Relaxed crystal structures

Sr2LaCoO5 (P4/nmm), relaxed in r2SCAN+U:
{"group": "P4/nmm", "origin": 2, "cell": {"a": 3.766, "c": 17.6}, "sites": [["Sr", "2c", 0.25, 0.25, 0.0713], ["Sr", "2c", 0.25, 0.25, 0.7815], ["La", "2c", 0.25, 0.25, 0.5814], ["Co", "2c", 0.25, 0.25, 0.3171], ["O", "2c", 0.25, 0.25, 0.21], ["O", "2c", 0.25, 0.25, 0.4414], ["O", "2c", 0.25, 0.25, 0.9276], ["O", "4f", 0.75, 0.25, 0.3269]]}

Sr2LaCoO5 (Fmmm), relaxed in r2SCAN+U:
{"group": "Fmmm", "cell": {"a": 9.69, "b": 9.55, "c": 11.413}, "sites": [["La", "8g", 0.1777, 0, 0], ["Sr", "8h", 0, 0.3284, 0], ["Sr", "8f", 0.25, 0.25, 0.25], ["Co", "8i", 0, 0, 0.2514], ["O", "8e", 0.25, 0.25, 0], ["O", "16m", 0, 0.1414, 0.1418], ["O", "16n", 0.1474, 0, 0.3553]]}

Sr2LaCoO5 (P4/nmm), relaxed in r2SCAN+U:
{"group": "P4/nmm", "origin": 2, "cell": {"a": 5.333, "c": 8.77}, "sites": [["Sr", "2a", 0.75, 0.25, 0], ["Sr", "2c", 0.25, 0.25, 0.7023], ["La", "2c", 0.25, 0.25, 0.3069], ["Co", "2b", 0.75, 0.25, 0.5], ["O", "4e", 0, 0, 0.5], ["O", "4f", 0.75, 0.25, 0.2749], ["O", "2c", 0.25, 0.25, 0.0206]]}

Sr2LaCoO5 (Pmma), relaxed in r2SCAN+U:
{"group": "Pmma", "cell": {"a": 7.546, "b": 3.775, "c": 8.767}, "sites": [["Sr", "2a", 0, 0, 0], ["Sr", "2f", 0.25, 0.5, 0.7011], ["La", "2f", 0.25, 0.5, 0.3053], ["Co", "2c", 0, 0, 0.5], ["O", "2d", 0, 0.5, 0.5], ["O", "2e", 0.25, 0, 0.4977], ["O", "4i", 0.008, 0, 0.2749], ["O", "2f", 0.25, 0.5, 0.0146]]}

Sr2LaCoO5 (Ccce), relaxed in r2SCAN+U:
{"group": "Ccce", "origin": 2, "cell": {"a": 9.597, "b": 9.864, "c": 11.381}, "sites": [["Sr", "8e", 0.1762, 0.25, 0.25], ["Sr", "8h", 0.25, 0, -0.0078], ["La", "8f", 0, 0.5663, 0.25], ["Co", "8g", 0, 0.25, 0.0007], ["O", "8h", 0.25, 0, 0.2142], ["O", "16i", 0.0238, 0.1079, 0.3937], ["O", "16i", 0.1368, 0.2126, 0.8909]]}

Sr2LaCoO5 (C2), relaxed in r2SCAN+U:
{"group": "C2", "cell": {"a": 13.161, "b": 3.743, "c": 11.832, "beta": 117.4}, "sites": [["Sr", "4c", 0.8918, 0.5127, 0.0475], ["Sr", "4c", 0.1082, 0.5, 0.3984], ["La", "4c", 0.3346, 0.5219, 0.2954], ["Co", "4c", 0.1136, 0.0125, 0.1821], ["O", "2a", 0, 0.0129, 0], ["O", "4c", 0.1183, 0.5123, 0.1866], ["O", "4c", 0.2477, 0.022, 0.3762], ["O", "4c", 0.9816, 0.0056, 0.2341], ["O", "4c", 0.2533, 0.0083, 0.1362], ["O", "2b", 0, 0.124, 0.5]]}

Sr2LaCoO5 (C2), relaxed in r2SCAN+U:
{"group": "C2", "cell": {"a": 13.123, "b": 3.801, "c": 11.411, "beta": 118.12}, "sites": [["Sr", "4c", 0.8913, 0.5, 0.0424], ["La", "4c", 0.1065, 0.49, 0.3926], ["Sr", "4c", 0.3302, 0.511, 0.2909], ["Co", "4c", 0.1183, -0.0008, 0.1845], ["O", "2a", 0, -0.0007, 0], ["O", "4c", 0.1146, 0.499, 0.187], ["O", "4c", 0.234, 0.009, 0.3787], ["O", "4c", 0.9971, -0.0065, 0.2447], ["O", "4c", 0.2411, -0.0002, 0.1311], ["O", "2b", 0, 0.2883, 0.5]]}

Sr2LaCoO5 (P21/m), relaxed in r2SCAN+U:
{"group": "P2_1/m", "cell": {"a": 8.342, "b": 5.698, "c": 7.105, "beta": 127.62}, "sites": [["Co", "2e", 0.1862, 0.25, 0.0628], ["O", "2a", 0, 0, 0], ["O", "4f", 0.3675, 1.007, 0.0798], ["O", "2e", 0.0111, 0.25, 0.6395], ["O", "2e", 0.309, 0.25, 0.4162], ["Sr", "2e", 0.0676, 0.75, 0.7598], ["Sr", "2e", 0.298, 0.75, 0.3608], ["La", "2e", 0.3669, 0.25, 0.7946]]}

Sr2LaCoO5 (Pmma), relaxed in r2SCAN+U:
{"group": "Pmma", "cell": {"a": 5.375, "b": 5.313, "c": 35.476}, "sites": [["Co", "2e", 0.75, 0, 0.0892], ["Co", "2f", 0.25, 0.5, 0.0892], ["O", "8l", 0.4926, 0.2452, 0.0892], ["La", "2e", 0.25, 0, 0.0391], ["La", "2e", 0.25, 0, 0.1392], ["Sr", "2f", 0.75, 0.5, 0.0388], ["Sr", "2f", 0.75, 0.5, 0.1395], ["O", "2e", 0.75, 0, 0.0277], ["O", "2e", 0.75, 0, 0.1506], ["O", "2f", 0.25, 0.5, 0.0327], ["O", "2f", 0.25, 0.5, 0.1457], ["Co", "2e", 0.25, 0, 0.2681], ["Co", "2f", 0.75, 0.5, 0.2673], ["O", "8l", 0.5086, 0.245, 0.2677], ["La", "2e", 0.75, 0, 0.2175], ["La", "2e", 0.75, 0, 0.3177], ["Sr", "2f", 0.25, 0.5, 0.2172], ["Sr", "2f", 0.25, 0.5, 0.3179], ["O", "2e", 0.25, 0, 0.206], ["O", "2e", 0.25, 0, 0.3267], ["O", "2f", 0.75, 0.5, 0.2111], ["O", "2f", 0.75, 0.5, 0.3241], ["Sr", "2e", 0.25, 0, 0.3935], ["Sr", "2f", 0.75, 0.5, 0.3925], ["O", "2e", 0.75, 0, 0.3893], ["O", "2f", 0.25, 0.5, 0.3937], ["Sr", "2e", 0.75, 0, 0.4642], ["Sr", "2f", 0.25, 0.5, 0.4642], ["O", "2e", 0.25, 0, 0.4654], ["O", "2f", 0.75, 0.5, 0.464]]}

Sr2LaCoO5 (Pna21), relaxed in r2SCAN+U:
{"group": "Pna2_1", "cell": {"a": 11.375, "b": 6.885, "c": 6.897}, "sites": [["Sr", "4a", 0.0009, 0.0704, 0], ["Sr", "4a", 0.2419, 0.2442, 0.3235], ["La", "4a", 0.0019, 0.5732, 0.1402], ["Co", "4a", 0.2499, 0.2496, 0.8238], ["O", "4a", 0.0362, 0.7292, 0.8236], ["O", "4a", 0.1401, 0.1459, 0.6555], ["O", "4a", 0.1421, 0.575, 0.4326], ["O", "4a", 0.1418, 0.9104, 0.2099], ["O", "4a", 0.1448, 0.3633, 0.9968]]}

Sr2LaCoO5 (Pna21), relaxed in HSE06:
{"group": "Pna2_1", "cell": {"a": 11.302, "b": 6.93, "c": 6.938}, "sites": [["Sr", "4a", 0.0006, 0.0677, 0], ["Sr", "4a", 0.2388, 0.2435, 0.3195], ["La", "4a", 0.0022, 0.5703, 0.1326], ["Co", "4a", 0.2499, 0.2501, 0.8199], ["O", "4a", 0.0406, 0.7258, 0.8189], ["O", "4a", 0.1402, 0.1548, 0.6476], ["O", "4a", 0.1418, 0.5722, 0.4202], ["O", "4a", 0.1415, 0.9128, 0.2128], ["O", "4a", 0.1449, 0.3554, 0.9957]]}

Sr2LaCoO5 (Pmma), relaxed in HSE06:
{"group": "Pmma", "cell": {"a": 7.521, "b": 3.762, "c": 8.742}, "sites": [["Sr", "2a", 0, 0, 0], ["Sr", "2f", 0.25, 0.5, 0.701], ["La", "2f", 0.25, 0.5, 0.3061], ["Co", "2c", 0, 0, 0.5], ["O", "2d", 0, 0.5, 0.5], ["O", "2e", 0.25, 0, 0.498], ["O", "4i", 0.0086, 0, 0.2755], ["O", "2f", 0.25, 0.5, 0.0155]]}

Sr2LaAlO5 (P21/m), no spin, relaxed in r2SCAN+U:
{"group": "P2_1/m", "cell": {"a": 7.485, "b": 3.743, "c": 35.455, "beta": 90.07}, "sites": [["Sr", "2e", 0.122, 0.25, 0.3925], ["Sr", "2e", 0.1255, 0.25, 0.5358], ["Sr", "2e", 0.1257, 0.25, 0.1401], ["Sr", "2e", 0.1256, 0.25, 0.6816], ["Sr", "2e", 0.6234, 0.25, 0.0379], ["Sr", "2e", 0.625, 0.25, 0.5361], ["Sr", "2e", 0.6266, 0.25, 0.3924], ["Sr", "2e", 0.627, 0.25, 0.784], ["La", "2e", 0.125, 0.25, 0.7827], ["La", "2e", 0.1266, 0.25, 0.0393], ["La", "2e", 0.6226, 0.25, 0.1388], ["La", "2e", 0.6268, 0.25, 0.6831], ["Al", "2e", 0.1238, 0.25, 0.2669], ["Al", "2e", 0.1254, 0.25, 0.911], ["Al", "2e", 0.6238, 0.25, 0.2675], ["Al", "2e", 0.6255, 0.25, 0.911], ["O", "2e", 0.1102, 0.25, 0.2106], ["O", "2e", 0.1133, 0.25, 0.9694], ["O", "2e", 0.1264, 0.25, 0.4643], ["O", "2e", 0.1259, 0.25, 0.6073], ["O", "2e", 0.1372, 0.25, 0.3239], ["O", "2e", 0.1375, 0.25, 0.8525], ["O", "2e", 0.3745, 0.25, 0.089], ["O", "2e", 0.3737, 0.25, 0.9115], ["O", "2e", 0.3746, 0.25, 0.2666], ["O", "2e", 0.3763, 0.25, 0.7333], ["O", "2e", 0.6114, 0.25, 0.3237], ["O", "2e", 0.612, 0.25, 0.8544], ["O", "2e", 0.6233, 0.25, 0.4646], ["O", "2e", 0.6255, 0.25, 0.6102], ["O", "2e", 0.6364, 0.25, 0.2085], ["O", "2e", 0.6391, 0.25, 0.9675], ["O", "2e", 0.8728, 0.25, 0.2677], ["O", "2e", 0.8746, 0.25, 0.089], ["O", "2e", 0.876, 0.25, 0.7325], ["O", "2e", 0.8771, 0.25, 0.9105]]}

Sr2LaAlO5 (C2), no spin, relaxed in r2SCAN+U:
{"group": "C2", "cell": {"a": 12.923, "b": 3.735, "c": 11.662, "beta": 117.61}, "sites": [["Sr", "4c", 0.8905, 0.5127, 0.0461], ["Sr", "4c", 0.1075, 0.5062, 0.3984], ["La", "4c", 0.3313, 0.5178, 0.2919], ["Al", "4c", 0.1085, 0.0126, 0.178], ["O", "2a", 0, 0.013, 0], ["O", "4c", 0.1154, 0.5126, 0.1832], ["O", "4c", 0.2392, 0.017, 0.3679], ["O", "4c", 0.9855, 0.01, 0.2302], ["O", "4c", 0.2457, 0.0096, 0.1351], ["O", "2b", 0, 0.0987, 0.5]]}
